Relaxed point defects in NiPt2Pd3 (P4/mmm)

Each is one defect in a periodic cell, named by the atoms that it adds and removes. Nearby atoms may have rearranged, and its site needn't be the most stable one. Unless it was free, the lattice is the bulk crystal's, which may come from another functional.

One interstitial H atom (HNi8Pd24Pt16, net moment 21.7 μB), relaxed in r2SCAN with the lattice free:
49
Lattice="-5.4966 -5.4949 0 0 -5.4948 11.5099 0 21.9794 -23.0198" pbc="T T T"
Pd -5.494 13.726 -19.279
Pd -2.737 16.481 -19.277
Pd -4.135 12.363 -17.267
Pd -4.117 15.098 -17.264
Pd -1.373 15.122 -17.264
Pd -1.356 17.858 -17.267
Pd -5.494 10.99 -15.261
Pd -2.754 13.742 -15.253
Pt -4.121 9.614 -13.236
Pt -4.123 12.363 -13.24
Pt -1.372 12.363 -13.247
Pt -1.369 15.109 -13.236
Ni -5.494 8.236 -11.519
Ni -5.494 10.989 -11.513
Ni -2.747 10.993 -11.522
Ni -2.747 13.733 -11.522
Pt -4.119 6.868 -9.791
Pt -4.115 9.61 -9.802
Pt -1.376 9.62 -9.802
Pt -1.372 12.363 -9.791
Pd -5.494 2.797 -7.8
Pd -5.494 5.504 -7.77
Pd -2.754 5.492 -7.767
Pd -2.754 8.244 -7.767
H -5.494 1.373 -6.73
Pd -4.117 4.133 -5.754
Pd -1.434 6.868 -5.71
Pd -5.494 -0.009 -3.751
Pd -5.494 2.755 -3.751
Pd -2.736 2.753 -3.743
Pd -2.754 5.488 -3.743
Pt -4.121 -1.373 -1.727
Pt -4.118 1.373 -1.738
Pt -1.368 1.373 -1.73
Pt -1.369 4.122 -1.727
Ni -5.494 -2.748 -0.003
Ni -5.494 0.005 -0.009
Ni -2.744 0.003 -0.012
Ni -2.744 2.743 -0.012
Pt -4.114 -4.122 1.715
Pt -4.115 -1.369 1.708
Pt -1.376 -1.38 1.708
Pt -1.376 1.373 1.715
Pd -5.494 -5.546 3.71
Pd -2.737 -2.745 3.743
Pd -4.057 -4.122 5.8
Pd -1.373 -1.387 5.756
Pd -5.494 -8.244 7.759
Pd -2.736 -5.501 7.767
